Relaxed structures from a DFT study of the Σ17 (530)[001] symmetric tilt grain boundary in bcc Nb

They can include metastable forms and reference structures, such as a clean host or a free molecule. Learned potentials proposed many of the starting structures, and made any amorphous part.

One form of the boundary (Nb46), relaxed in r2SCAN:
{"group": "P2_1/c", "cell": {"a": 3.303, "b": 26.386, "c": 9.772, "beta": 99.73}, "sites": [["Nb", "2a", 0, 0, 0], ["Nb", "4e", 0.0861, 0.6053, 0.6781], ["Nb", "4e", 0.1258, 0.1758, 0.118], ["Nb", "4e", 0.1334, 0.2303, 0.3991], ["Nb", "4e", 0.1592, 0.0641, 0.2964], ["Nb", "4e", 0.2411, 0.5435, 0.9708], ["Nb", "4e", 0.266, 0.1325, 0.5876], ["Nb", "4e", 0.2779, 0.7274, 0.8553], ["Nb", "4e", 0.3221, 0.6484, 0.1477], ["Nb", "4e", 0.3727, 0.0215, 0.763], ["Nb", "4e", 0.4487, 0.5858, 0.4401], ["Nb", "4e", 0.4914, 0.1857, 0.8815]]}

One form of the boundary (Nb44), relaxed in r2SCAN:
{"group": "P2_1/c", "cell": {"a": 3.303, "b": 25.254, "c": 9.772, "beta": 99.73}, "sites": [["Nb", "4e", 0.0183, 0.6439, 0.5304], ["Nb", "4e", 0.0278, 0.226, 0.2616], ["Nb", "4e", 0.0657, 0.0338, 0.1457], ["Nb", "4e", 0.1448, 0.5783, 0.8224], ["Nb", "4e", 0.2043, 0.6828, 0.0009], ["Nb", "4e", 0.2231, 0.0987, 0.4392], ["Nb", "4e", 0.3143, 0.5119, 0.1191], ["Nb", "4e", 0.425, 0.627, 0.2952], ["Nb", "4e", 0.4281, 0.1727, 0.7354], ["Nb", "4e", 0.4369, 0.2295, 0.0164], ["Nb", "4e", 0.4607, 0.0561, 0.913]]}

One form of the boundary (Nb44), relaxed in r2SCAN:
{"group": "C222_1", "cell": {"a": 3.303, "b": 19.262, "c": 25.301}, "sites": [["Nb", "4a", 0.2279, 0.5, 0.5], ["Nb", "4b", 0, 0.3133, 0.25], ["Nb", "8c", 0.1643, 0.1701, 0.6566], ["Nb", "8c", 0.1951, 0.2075, 0.374], ["Nb", "8c", 0.1974, 0.2643, 0.5429], ["Nb", "8c", 0.2039, 0.358, 0.4307], ["Nb", "8c", 0.2159, 0.1128, 0.4803], ["Nb", "8c", 0.2161, 0.3157, 0.7077], ["Nb", "8c", 0.2255, 0.4162, 0.6113], ["Nb", "8c", 0.2297, 0.0291, 0.5949], ["Nb", "8c", 0.238, 0.4454, 0.3056], ["Nb", "8c", 0.2428, 0.0608, 0.296]]}

The cleaved cell (Nb44), relaxed in r2SCAN:
44
Lattice="3.3034 0 0 1.6517 9.6311 0 0 0 38.3005" pbc="T T F"
Nb 2.393 3.362 7.184
Nb 0.745 1.186 7.553
Nb 4.039 8.589 8.028
Nb 2.376 6.386 8.533
Nb 0.73 4.025 9.16
Nb 2.396 1.736 9.763
Nb 2.395 9.095 10.261
Nb 4.027 6.901 10.78
Nb 2.368 4.616 11.402
Nb 0.748 2.278 12.042
Nb 2.41 0.05 12.553
Nb 2.381 7.48 13.064
Nb 3.999 5.147 13.617
Nb 2.367 2.811 14.265
Nb 0.781 0.605 14.938
Nb 4.064 8.065 15.369
Nb 2.323 5.681 15.721
Nb 0.571 3.308 16.484
Nb 2.467 1.076 17.467
Nb 2.474 8.488 17.706
Nb 4.039 6.098 17.797
Nb 1.665 3.599 18.852
Nb 2.597 6.088 19.929
Nb 4.17 8.472 20.031
Nb 0.888 1.058 20.279
Nb 2.77 3.278 21.225
Nb 1.016 5.64 21.994
Nb 2.578 8.024 22.373
Nb 2.557 0.569 22.8
Nb 0.97 2.754 23.428
Nb 2.647 5.105 24.11
Nb 4.262 7.456 24.667
Nb 0.919 0.011 25.189
Nb 2.579 2.223 25.696
Nb 0.97 4.54 26.277
Nb 2.621 6.867 26.907
Nb 4.241 9.105 27.519
Nb 0.937 1.672 27.992
Nb 2.607 3.961 28.514
Nb 4.262 6.255 29.151
Nb 2.601 8.61 29.778
Nb 2.596 1.18 30.244
Nb 0.944 3.402 30.714
Nb 2.599 5.565 31.116
